Relaxed structures from a DFT study of an O vacancy holding one H in amorphous In-Ga-Zn oxide (In:Ga:Zn = 5:1:3)

They can include metastable forms and reference structures, such as a clean host or a free molecule. Learned potentials proposed many of the starting structures, and made any amorphous part.

A periodic cell (Ga8HIn40O95Zn24, charge +1), relaxed in r2SCAN:
168
Lattice="12.8931 0 0 0 12.8931 0 0 0 12.8931" pbc="T T T"
O 7.643 3.164 0.177
O 7.259 10.822 0.18
Zn 9.243 1.974 0.377
O 5.687 7.949 0.426
O 11.909 8.384 0.606
In 6.222 1.693 0.909
O 4.219 2.596 0.916
In 1.404 4.688 0.895
O 8.913 8.523 0.939
O 12.421 3.075 1.051
O 3.315 5.682 1.091
In 3.717 7.708 1.276
O 8.236 0.702 1.436
O 1.207 0.781 1.517
O 9.753 5.722 1.507
Zn 0.451 7.483 1.484
Zn 1.005 11.697 1.55
Zn 4.501 11.261 1.626
O 6.176 5.404 1.686
Zn 7.068 8.879 1.716
In 8.036 4.391 1.844
In 10.816 9.841 1.75
O 5.497 0 1.858
Zn 2.839 1.73 2.034
O 9.643 2.953 2.089
In 7.479 11.721 2.119
Ga 12.609 1.659 2.274
In 4.423 4.258 2.303
O 12.784 5.721 2.318
Ga 9.362 7.314 2.304
O 2.303 3.585 2.465
In 11.201 4.323 2.463
O 1.96 7.991 2.527
O 2.723 11.173 2.527
O 5.945 10.224 2.573
O 12.595 10.724 2.598
O 11.3 0.466 2.726
O 6.181 2.811 2.923
O 9.27 10.726 2.852
O 4.64 7.823 3.161
O 7.801 7.755 3.2
In 9.273 1.173 3.345
O 10.68 8.105 3.297
In 6.206 6.492 3.627
Zn 5.634 0.872 3.748
O 12.483 2.879 3.708
In 1.434 9.763 3.675
O 3.667 1.325 3.769
Zn 1.206 4.046 3.934
O 7.792 5.067 3.876
O 7.375 0.042 3.952
O 4.5 5.288 4.232
O 10.712 5.259 4.331
In 2.889 7.01 4.306
In 11.685 11.929 4.333
In 2.962 12.311 4.313
In 12.235 6.714 4.445
Zn 9.394 9.347 4.403
In 5.199 9.546 4.447
O 1.245 5.746 4.79
O 0.35 8.472 4.792
O 8.954 2.565 4.925
In 7.005 3.311 4.859
O 3.108 9.121 4.94
O 1.058 11.556 4.888
O 9.807 12.871 5.036
Zn 8.939 6.003 5.111
O 4.706 11.483 5.087
O 7.429 9.95 5.16
O 10.854 10.283 5.336
Zn 12.865 2.289 5.65
Zn 10.282 3.799 5.581
In 8.033 11.868 5.624
O 1.667 3.143 5.657
O 5.95 7.675 5.656
O 5.708 1.868 5.797
In 3.577 2.289 5.757
O 12.233 0.494 5.931
O 8.931 7.751 5.974
O 2.938 0.359 6.257
O 6.715 4.694 6.397
O 3.135 6.717 6.448
Ga 7.359 8.624 6.442
In 12.221 9.191 6.448
In 5.017 5.88 6.521
Zn 1.986 5.001 6.574
O 11.844 7.017 6.593
In 10.28 0.985 6.837
O 9.46 5.059 6.846
Zn 2.861 8.631 6.829
O 11.441 2.912 6.874
In 1.009 12.509 6.895
O 3.843 3.99 6.958
In 4.338 11.8 7.178
O 6.547 12.119 7.184
O 9.248 11.863 7.496
O 4.309 9.696 7.645
O 12.594 11.006 7.63
In 6.495 1.303 7.737
O 8.565 1.971 7.748
In 9.966 7.023 7.7
O 1.147 8.659 7.748
In 7.918 4.343 8.065
Zn 11.85 4.245 8.172
O 0.837 5.122 8.173
O 7.406 9.26 8.17
O 1.103 1.207 8.377
O 10.974 8.809 8.356
O 2.373 11.684 8.362
In 0.008 7.066 8.537
O 4.625 0.552 8.619
Ga 4.623 3.947 8.632
In 10.736 10.877 8.602
O 5.176 5.718 8.653
In 7.67 11.287 8.848
O 6.252 3.13 8.934
O 10.948 0.692 9.009
O 8.339 6.37 9.008
O 11.197 5.823 9.082
In 1.058 10.216 9.184
Zn 2.747 0.649 9.252
Ga 12.588 1.431 9.428
Ga 4.425 9.596 9.439
Zn 7.189 7.848 9.554
O 7.264 0.321 9.727
O 3.32 3.27 9.711
In 9.053 1.483 9.802
O 12.51 3.239 9.864
O 8.692 3.619 10.031
In 1.55 4.323 9.996
H 5.502 10.789 9.976
Zn 4.406 6.351 10.302
O 5.253 8.156 10.292
O 2.8 9.785 10.313
O 12.175 10.788 10.331
O 9.404 11.414 10.258
Zn 5.374 0.634 10.409
O 2.472 6.2 10.403
O 0.328 8.185 10.405
In 9.677 5.494 10.581
O 7.766 9.021 11.053
O 3.184 0.838 11.174
In 6.891 3.805 11.178
O 12.774 0.866 11.285
O 10.353 7.373 11.447
In 11.132 12.353 11.393
O 5.071 4.841 11.523
Ga 1.516 7.273 11.504
In 11.602 9.059 11.495
O 10.159 1.399 11.688
O 5.76 1.984 11.66
In 3.75 2.897 11.777
O 7.765 5.839 11.799
In 12.011 2.905 11.921
O 1.633 3.531 11.993
In 5.941 9.56 11.975
Zn 8.764 10.546 11.954
Zn 1.614 0.323 12.091
O 10.857 4.593 12.054
Ga 2.639 10.169 12.111
Zn 8.545 7.6 12.195
O 0.492 6.241 12.647
O 1.338 11.354 12.559
O 2.375 8.413 12.676
O 4.293 10.573 12.727
O 10.626 10.737 12.651
Zn 6.009 6.089 12.766
Zn 11.338 6.315 12.877

A periodic cell (Ga8HIn40O95Zn24, charge +1), relaxed in HSE06:
168
Lattice="12.8931 0 0 0 12.8931 0 0 0 12.8931" pbc="T T T"
O 7.628 3.167 0.201
O 7.255 10.789 0.212
Zn 9.222 1.965 0.385
O 5.672 7.954 0.427
O 11.929 8.419 0.618
In 6.207 1.711 0.924
O 4.218 2.604 0.907
In 1.417 4.689 0.886
O 8.933 8.531 0.927
O 12.398 3.064 1.025
O 3.313 5.693 1.1
In 3.707 7.709 1.277
O 8.226 0.711 1.46
O 1.205 0.792 1.516
O 9.771 5.731 1.516
Zn 0.441 7.469 1.499
Zn 4.511 11.262 1.633
Zn 1.027 11.701 1.572
O 6.183 5.388 1.676
Zn 7.079 8.908 1.702
In 10.833 9.863 1.75
In 8.061 4.416 1.834
O 5.505 0.01 1.853
Zn 2.846 1.738 2.051
O 9.647 2.967 2.083
In 7.478 11.732 2.131
Ga 12.6 1.662 2.256
In 4.422 4.268 2.288
O 12.788 5.697 2.317
Ga 9.37 7.334 2.291
O 2.312 3.597 2.456
In 11.205 4.319 2.479
O 1.956 7.996 2.532
O 5.95 10.237 2.601
O 12.598 10.742 2.617
O 2.731 11.168 2.555
O 11.298 0.482 2.752
O 9.279 10.739 2.825
O 6.127 2.811 2.938
O 7.791 7.744 3.162
O 4.633 7.83 3.151
O 10.674 8.114 3.296
In 9.269 1.185 3.353
In 6.199 6.502 3.59
Zn 5.636 0.887 3.745
O 12.493 2.88 3.688
In 1.425 9.757 3.687
O 3.648 1.29 3.786
Zn 1.215 4.045 3.93
O 7.774 5.077 3.856
O 7.378 0.039 3.957
O 4.502 5.316 4.206
O 10.718 5.248 4.344
In 2.888 7.01 4.297
In 11.692 11.945 4.344
In 2.974 12.282 4.344
Zn 9.415 9.377 4.389
In 5.186 9.529 4.444
In 12.237 6.696 4.462
In 6.975 3.332 4.842
O 1.251 5.749 4.786
O 0.323 8.468 4.78
O 8.907 2.594 4.876
O 3.094 9.103 4.936
O 1.074 11.545 4.906
O 9.812 0.011 5.055
Zn 8.93 5.999 5.096
O 4.696 11.439 5.125
O 7.494 9.967 5.158
O 10.879 10.299 5.33
Zn 12.848 2.289 5.631
O 1.664 3.131 5.65
Zn 10.235 3.78 5.604
O 5.949 7.713 5.646
In 8.053 11.884 5.622
O 5.697 1.882 5.793
In 3.562 2.268 5.761
O 12.252 0.483 5.946
O 8.923 7.734 5.984
O 2.948 0.344 6.278
O 6.694 4.712 6.373
O 3.142 6.714 6.433
Ga 7.375 8.644 6.429
In 12.22 9.183 6.441
In 5.012 5.893 6.497
Zn 1.987 4.995 6.575
O 11.847 7.007 6.59
O 9.414 5.052 6.846
Zn 2.86 8.625 6.831
In 10.314 0.949 6.876
O 11.433 2.906 6.869
O 3.837 3.982 6.933
In 1.015 12.491 6.908
In 4.351 11.788 7.195
O 6.576 12.135 7.175
O 9.292 11.841 7.495
O 12.592 10.988 7.637
In 6.51 1.307 7.707
O 8.583 1.933 7.732
In 9.967 6.998 7.678
O 4.293 9.702 7.672
O 1.136 8.646 7.754
In 7.859 4.402 8.069
Zn 11.88 4.225 8.183
O 0.844 5.132 8.194
O 7.408 9.293 8.156
O 10.977 8.78 8.327
O 1.102 1.166 8.4
O 2.368 11.662 8.364
In 12.879 7.065 8.539
O 4.649 0.524 8.625
Ga 4.623 3.939 8.599
O 5.184 5.705 8.622
In 10.742 10.821 8.606
In 7.705 11.311 8.824
O 6.249 3.118 8.881
O 10.948 0.716 9.036
O 8.334 6.39 9.005
O 11.181 5.81 9.063
In 1.053 10.202 9.178
Zn 2.76 0.605 9.266
Ga 12.602 1.422 9.452
Zn 7.188 7.891 9.539
Ga 4.404 9.596 9.461
O 7.302 0.32 9.722
O 3.335 3.298 9.71
In 9.049 1.525 9.781
O 12.541 3.23 9.885
O 8.65 3.641 10.013
In 1.568 4.331 10.012
H 5.483 10.787 10.021
O 9.408 11.365 10.247
Zn 4.411 6.338 10.276
O 5.245 8.156 10.288
O 2.778 9.791 10.327
O 12.173 10.767 10.33
Zn 5.431 0.646 10.392
O 2.475 6.203 10.417
O 0.315 8.164 10.409
In 9.666 5.51 10.561
O 7.751 9.011 11.072
O 3.148 0.858 11.183
In 6.897 3.816 11.209
O 12.737 0.856 11.302
O 10.374 7.375 11.446
In 11.1 12.346 11.355
O 5.095 4.85 11.513
Ga 1.516 7.274 11.508
In 11.62 9.061 11.522
O 10.127 1.4 11.675
O 5.766 1.993 11.659
In 3.754 2.883 11.765
O 7.787 5.831 11.811
In 11.954 2.89 11.913
O 1.677 3.558 11.999
O 10.839 4.589 12.011
In 5.933 9.553 11.978
Zn 8.762 10.523 11.973
Zn 1.589 0.337 12.121
Ga 2.637 10.17 12.123
Zn 8.563 7.598 12.191
O 10.63 10.75 12.642
O 1.353 11.359 12.581
O 0.494 6.244 12.658
O 2.379 8.411 12.676
O 4.293 10.559 12.736
Zn 6.017 6.099 12.767
Zn 11.346 6.291 12.854

A periodic cell (Ga8In40O96Zn24), relaxed in r2SCAN:
168
Lattice="12.8931 0 0 0 12.8931 0 0 0 12.8931" pbc="T T T"
O 7.606 3.126 0.132
O 7.289 10.77 0.233
O 5.719 7.958 0.346
Zn 9.223 1.956 0.354
O 11.939 8.38 0.594
In 6.2 1.657 0.859
O 4.218 2.593 0.873
In 1.432 4.685 0.852
O 8.968 8.531 0.92
O 12.426 3.077 1.032
O 3.317 5.725 1.079
In 3.752 7.768 1.217
O 8.231 0.691 1.43
Zn 0.496 7.48 1.445
O 1.204 0.787 1.518
O 9.754 5.731 1.492
O 6.177 5.409 1.634
Zn 7.069 8.908 1.629
Zn 0.992 11.707 1.562
In 10.828 9.828 1.739
Zn 4.499 11.248 1.676
In 8.03 4.392 1.78
O 5.492 12.884 1.854
Zn 2.847 1.736 2.013
O 9.637 2.962 2.042
In 7.493 11.715 2.148
Ga 12.607 1.668 2.264
In 4.431 4.272 2.253
O 12.794 5.726 2.289
Ga 9.359 7.321 2.296
O 2.316 3.595 2.437
In 11.201 4.331 2.435
O 1.981 8.02 2.504
O 2.705 11.197 2.542
O 5.964 10.229 2.593
O 12.585 10.732 2.608
O 11.294 0.483 2.723
O 6.17 2.816 2.893
O 9.307 10.746 2.856
O 4.645 7.846 3.123
O 7.784 7.786 3.144
In 9.266 1.184 3.331
O 10.678 8.105 3.297
In 6.208 6.511 3.571
Zn 5.636 0.887 3.734
O 12.489 2.894 3.691
In 1.439 9.771 3.673
O 3.667 1.336 3.755
O 7.791 5.083 3.822
Zn 1.213 4.065 3.903
O 7.373 0.052 3.959
O 4.51 5.305 4.194
O 10.719 5.261 4.305
In 2.905 7.024 4.266
In 11.666 11.932 4.325
In 2.95 12.329 4.319
In 12.235 6.725 4.42
Zn 9.392 9.366 4.395
In 5.21 9.556 4.449
In 6.996 3.332 4.827
O 1.254 5.764 4.762
O 0.341 8.486 4.778
O 8.952 2.601 4.87
O 3.116 9.128 4.93
O 1.05 11.555 4.897
O 9.797 12.887 5.038
Zn 8.929 5.995 5.084
O 4.699 11.5 5.076
O 7.45 9.97 5.155
O 10.844 10.295 5.349
Zn 12.877 2.3 5.635
O 1.675 3.165 5.63
Zn 10.291 3.801 5.559
O 5.954 7.7 5.628
In 3.587 2.306 5.744
In 8.021 11.891 5.66
O 5.715 1.897 5.797
O 12.232 0.509 5.913
O 8.933 7.745 5.941
O 2.921 0.387 6.246
O 6.734 4.735 6.357
O 3.14 6.738 6.416
Ga 7.372 8.632 6.427
In 12.226 9.203 6.442
In 5.024 5.901 6.49
Zn 1.991 5.023 6.553
O 11.85 7.022 6.575
In 10.281 0.991 6.834
O 9.472 5.07 6.815
Zn 2.884 8.652 6.827
O 11.453 2.926 6.854
O 3.848 4.015 6.934
In 0.994 12.513 6.893
In 4.346 11.847 7.171
O 6.534 12.149 7.18
O 9.206 11.89 7.53
O 4.311 9.749 7.644
O 12.562 11.017 7.635
O 8.578 2.04 7.695
In 9.961 7.025 7.68
O 1.154 8.674 7.737
In 6.496 1.33 7.773
In 7.933 4.35 8.032
O 7.446 9.253 8.147
Zn 11.857 4.25 8.161
O 0.847 5.128 8.162
O 10.971 8.802 8.339
O 2.355 11.697 8.344
O 1.104 1.227 8.359
In 0.004 7.071 8.514
O 4.626 0.585 8.607
Ga 4.611 3.976 8.619
O 5.147 5.749 8.62
In 10.68 10.858 8.589
O 6.257 3.192 8.916
In 7.556 11.29 8.923
O 10.955 0.713 8.986
O 8.334 6.374 8.989
O 11.192 5.823 9.066
Zn 2.766 0.682 9.228
In 1.05 10.231 9.178
Ga 12.597 1.435 9.421
Ga 4.435 9.702 9.443
Zn 7.19 7.874 9.539
O 7.325 0.422 9.667
O 3.31 3.24 9.665
In 9.085 1.521 9.76
O 12.513 3.244 9.859
O 8.695 3.627 10.011
In 1.56 4.318 9.991
O 5.649 11.027 10.138
O 5.243 8.208 10.245
Zn 4.422 6.398 10.278
O 2.797 9.847 10.327
O 12.156 10.778 10.317
O 9.386 11.403 10.275
Zn 5.418 0.243 10.441
O 2.488 6.194 10.385
O 0.323 8.18 10.377
In 9.661 5.495 10.571
In 6.854 3.714 11.12
O 7.8 8.978 11.069
O 3.122 0.774 11.166
O 12.748 0.855 11.268
O 10.367 7.362 11.441
In 11.099 12.343 11.368
O 5.081 4.811 11.469
Ga 1.499 7.25 11.47
In 11.604 9.055 11.489
O 5.732 1.822 11.592
O 10.161 1.408 11.674
In 3.759 2.78 11.71
O 7.791 5.8 11.809
In 11.985 2.896 11.91
In 5.946 9.655 11.899
O 1.663 3.507 11.971
O 10.838 4.584 12.045
Zn 8.781 10.492 11.967
Zn 1.561 0.287 12.08
Ga 2.605 10.149 12.13
Zn 8.545 7.568 12.203
O 0.479 6.201 12.6
O 1.296 11.33 12.577
Zn 6.014 6.086 12.699
O 2.303 8.388 12.665
O 10.641 10.736 12.654
Zn 11.339 6.305 12.866
O 4.233 10.396 12.877

A periodic cell (Ga8HIn40O95Zn24, net moment 1 μB), relaxed in r2SCAN:
168
Lattice="12.8931 0 0 0 12.8931 0 0 0 12.8931" pbc="T T T"
O 7.684 3.125 0.166
O 4.1 10.264 0.207
O 7.406 10.763 0.235
O 5.706 7.919 0.33
Zn 9.259 1.943 0.433
O 12.022 8.324 0.461
In 1.394 4.725 0.713
O 8.951 8.54 0.765
In 6.257 1.699 1.04
O 4.29 2.643 0.997
O 12.439 2.947 1.04
O 3.207 5.86 0.993
In 3.805 7.895 1.142
O 5.478 12.666 1.216
Zn 0.576 7.667 1.447
Zn 6.98 8.919 1.382
O 8.25 0.649 1.513
O 9.566 5.633 1.543
O 6.147 5.389 1.639
Zn 0.975 11.803 1.592
O 12.693 5.792 1.716
In 10.86 9.756 1.679
In 7.959 4.277 1.935
Zn 4.392 11.204 1.944
Zn 2.876 1.841 2.093
O 9.678 2.909 2.135
Ga 9.272 7.307 2.128
In 4.316 4.456 2.16
In 7.598 11.641 2.199
O 1.265 0.757 2.253
In 11.17 4.391 2.299
Ga 12.561 1.702 2.446
O 2.267 3.691 2.381
O 2.016 8.106 2.533
O 5.975 10.274 2.59
O 12.582 10.713 2.562
O 2.626 11.208 2.624
O 11.248 0.483 2.822
O 6.568 2.796 2.877
O 9.381 10.709 2.854
O 7.765 7.868 3.04
O 4.631 7.891 3.109
O 10.652 8.061 3.14
In 9.241 1.176 3.41
In 6.211 6.557 3.515
O 12.411 3.051 3.733
In 1.427 9.79 3.746
O 3.858 1.322 3.755
Zn 1.177 4.15 3.854
O 7.723 5.105 3.933
O 7.362 12.783 4.02
O 4.459 5.309 4.135
O 10.741 5.34 4.209
In 2.93 7.02 4.232
Zn 9.355 9.256 4.295
In 11.612 11.887 4.336
In 2.682 12.525 4.268
Zn 5.575 0.376 4.403
In 5.179 9.585 4.44
In 12.139 6.85 4.473
O 1.147 5.887 4.598
O 0.203 8.608 4.809
In 7.063 3.247 4.872
O 0.936 11.547 4.944
O 9.078 2.568 5.028
O 3.124 9.116 4.973
O 4.543 11.603 4.995
Zn 8.933 6 5.074
O 7.302 9.905 5.129
O 9.758 12.85 5.156
O 10.707 10.272 5.338
Zn 10.416 3.93 5.495
Zn 0.054 2.37 5.647
O 1.72 3.269 5.552
O 5.935 7.539 5.552
In 3.62 2.341 5.686
O 5.75 1.79 5.834
In 8.108 11.71 5.769
O 12.231 0.607 5.857
O 8.962 7.758 5.882
O 2.828 0.471 6.217
Ga 7.32 8.498 6.328
O 6.688 4.529 6.444
O 3.123 6.654 6.377
In 5.039 5.808 6.478
In 12.103 9.268 6.512
Zn 1.994 5.01 6.59
O 11.776 7.06 6.598
In 10.291 1.231 6.738
O 11.524 3.05 6.834
O 9.446 5.065 6.792
Zn 2.859 8.568 6.847
O 3.856 3.954 6.946
In 0.914 12.558 6.929
In 4.197 11.78 7.201
O 6.43 12.001 7.163
In 9.913 7.035 7.719
O 1.102 8.666 7.678
O 4.22 9.675 7.71
O 12.497 11.057 7.66
O 9.042 11.569 7.688
In 6.516 1.167 7.797
O 8.549 1.869 7.805
O 7.218 9.025 8.034
In 7.969 4.24 8.073
Zn 11.884 4.271 8.232
O 0.863 5.136 8.206
O 1.102 1.321 8.325
O 2.29 11.661 8.252
O 10.925 8.847 8.412
In 12.874 7.066 8.494
O 4.581 0.585 8.56
Ga 4.66 3.89 8.616
O 5.235 5.633 8.59
In 10.701 10.96 8.736
O 10.992 0.789 8.81
In 7.447 10.942 8.927
O 6.258 3.035 8.962
O 8.348 6.303 8.978
Zn 2.841 1.226 9.107
O 11.178 5.834 9.085
In 1.097 10.19 9.143
Ga 12.579 1.494 9.386
Zn 7.16 7.771 9.549
Ga 4.494 9.469 9.51
O 7.189 0.124 9.721
O 3.278 3.248 9.66
In 9.09 1.151 9.833
O 12.525 3.272 9.935
H 5.546 10.734 9.871
O 8.745 3.517 10.034
In 1.528 4.446 10.159
O 5.334 8.025 10.19
O 2.634 6.27 10.257
Zn 4.552 6.286 10.279
O 0.384 8.226 10.29
Zn 5.324 0.516 10.428
O 2.85 9.852 10.385
O 12.249 10.786 10.361
O 9.608 11.899 10.416
In 9.65 5.461 10.614
O 8.117 9.363 10.561
O 3.3 0.843 11.058
O 12.852 0.845 11.199
In 6.944 3.696 11.154
Ga 1.57 7.254 11.337
O 10.389 7.345 11.398
In 11.603 9.015 11.379
O 5.145 4.766 11.512
In 11.324 12.337 11.585
Zn 1.718 0.165 11.676
O 5.788 1.926 11.675
O 7.776 5.994 11.662
O 10.259 1.4 11.777
In 3.868 2.894 11.784
Zn 8.813 10.652 11.84
In 11.89 2.875 11.935
O 0.525 5.846 11.926
Zn 8.525 7.846 11.902
O 1.826 3.406 12.022
O 10.785 4.58 12.147
Ga 2.537 10.105 12.179
In 5.66 11.477 12.305
O 10.671 10.678 12.648
O 1.335 11.445 12.602
Zn 6.114 6.14 12.699
Zn 11.57 6.292 12.739
O 2.101 8.362 12.708

A periodic cell (Ga8HIn40O95Zn24, net moment 1 μB), relaxed in HSE06:
168
Lattice="12.8931 0 0 0 12.8931 0 0 0 12.8931" pbc="T T T"
O 7.668 3.116 0.176
O 4.105 10.276 0.206
O 7.422 10.77 0.259
Zn 9.233 1.917 0.447
O 5.692 7.902 0.359
O 12.047 8.357 0.485
In 1.377 4.713 0.691
O 8.987 8.562 0.789
O 4.31 2.657 1.015
O 12.38 2.959 0.988
O 3.165 5.88 0.988
In 6.255 1.697 1.071
In 3.799 7.894 1.145
O 5.47 12.676 1.206
Zn 6.972 8.911 1.397
O 8.251 0.627 1.541
Zn 0.585 7.635 1.454
O 6.139 5.352 1.639
O 9.54 5.618 1.575
Zn 0.976 11.803 1.601
O 12.67 5.776 1.659
In 10.862 9.763 1.69
Zn 4.384 11.217 1.941
In 7.953 4.252 1.961
O 1.231 0.79 2.115
Zn 2.873 1.84 2.106
O 9.679 2.901 2.137
In 4.275 4.49 2.123
Ga 9.271 7.306 2.129
In 7.61 11.626 2.228
In 11.156 4.395 2.302
Ga 12.542 1.713 2.389
O 2.254 3.694 2.351
O 2.018 8.132 2.528
O 5.968 10.29 2.602
O 12.575 10.725 2.578
O 2.625 11.227 2.653
O 11.244 0.502 2.852
O 6.643 2.739 2.905
O 9.383 10.692 2.866
O 7.74 7.833 3.012
O 4.628 7.894 3.111
O 10.649 8.05 3.148
In 9.231 1.178 3.426
In 6.191 6.54 3.499
O 12.429 3.054 3.686
In 1.414 9.796 3.745
O 3.83 1.298 3.773
Zn 1.191 4.156 3.845
O 7.694 5.097 3.944
O 7.371 12.762 4.04
O 4.433 5.318 4.095
O 10.747 5.339 4.211
In 2.924 7.033 4.222
Zn 9.406 9.262 4.317
In 2.72 12.482 4.324
Zn 5.588 0.364 4.447
In 5.181 9.578 4.436
In 11.623 11.913 4.351
O 1.141 5.911 4.535
In 12.138 6.849 4.487
O 0.202 8.607 4.804
In 7.066 3.239 4.892
O 0.944 11.556 4.948
O 9.069 2.564 5.035
Zn 8.924 6.021 5.042
O 3.124 9.117 4.964
O 4.555 11.588 5.031
O 7.284 9.913 5.145
O 9.756 12.857 5.184
O 10.749 10.291 5.34
O 1.712 3.278 5.548
Zn 10.381 3.946 5.514
O 5.942 7.52 5.548
Zn 0.026 2.387 5.603
In 3.602 2.329 5.688
O 5.738 1.793 5.846
In 8.115 11.705 5.788
O 12.243 0.612 5.869
O 8.959 7.775 5.866
O 2.83 0.472 6.239
Ga 7.311 8.498 6.325
O 6.652 4.508 6.449
O 3.122 6.642 6.355
In 5.03 5.809 6.469
In 12.125 9.268 6.507
Zn 2.004 4.998 6.616
O 11.78 7.054 6.587
In 10.303 1.244 6.745
O 11.518 3.067 6.824
O 9.39 5.082 6.774
Zn 2.854 8.564 6.839
O 3.848 3.944 6.935
In 0.91 12.554 6.94
In 4.202 11.763 7.227
O 6.439 12.01 7.168
In 9.913 7.029 7.682
O 1.093 8.649 7.681
O 4.218 9.663 7.716
O 12.493 11.05 7.67
O 9.041 11.508 7.701
In 6.517 1.157 7.805
O 8.555 1.813 7.822
O 7.2 9.022 8.029
In 7.918 4.308 8.088
O 0.865 5.155 8.233
O 2.284 11.609 8.203
Zn 11.906 4.264 8.252
O 1.113 1.274 8.367
O 10.941 8.822 8.372
In 12.839 7.075 8.505
O 4.584 0.559 8.57
Ga 4.662 3.876 8.596
O 5.246 5.612 8.57
In 10.7 10.903 8.732
O 11.005 0.821 8.807
O 6.248 3.011 8.943
O 8.346 6.343 8.944
In 7.433 10.925 8.921
Zn 2.859 1.243 9.133
O 11.154 5.835 9.06
In 1.1 10.176 9.132
Ga 12.59 1.489 9.409
Ga 4.489 9.46 9.513
Zn 7.163 7.798 9.573
O 7.198 0.094 9.732
O 3.291 3.253 9.659
In 9.098 1.084 9.802
H 5.535 10.744 9.869
O 12.546 3.266 9.953
O 8.696 3.594 10.009
In 1.549 4.451 10.173
O 5.325 8.022 10.193
O 2.663 6.253 10.274
Zn 4.58 6.265 10.269
O 0.4 8.217 10.29
Zn 5.322 0.496 10.43
O 2.848 9.863 10.379
O 12.26 10.765 10.358
O 9.65 11.891 10.399
In 9.611 5.522 10.592
O 8.118 9.414 10.555
O 3.288 0.856 11.079
In 6.938 3.625 11.147
O 12.829 0.846 11.219
Ga 1.598 7.252 11.328
O 10.436 7.386 11.384
In 11.664 9.034 11.425
O 5.196 4.747 11.506
O 7.791 6.13 11.629
In 11.337 12.329 11.565
Zn 1.705 0.194 11.726
O 5.786 1.9 11.683
O 10.213 1.398 11.752
In 3.891 2.887 11.792
Zn 8.825 10.684 11.848
In 11.79 2.893 11.905
O 0.542 5.845 11.903
Zn 8.586 7.916 11.911
O 1.882 3.431 12.02
O 10.746 4.617 12.091
Ga 2.55 10.109 12.172
In 5.679 11.465 12.337
O 1.355 11.441 12.608
Zn 6.169 6.139 12.707
Zn 11.592 6.288 12.695
O 2.125 8.363 12.692
O 10.69 10.703 12.658
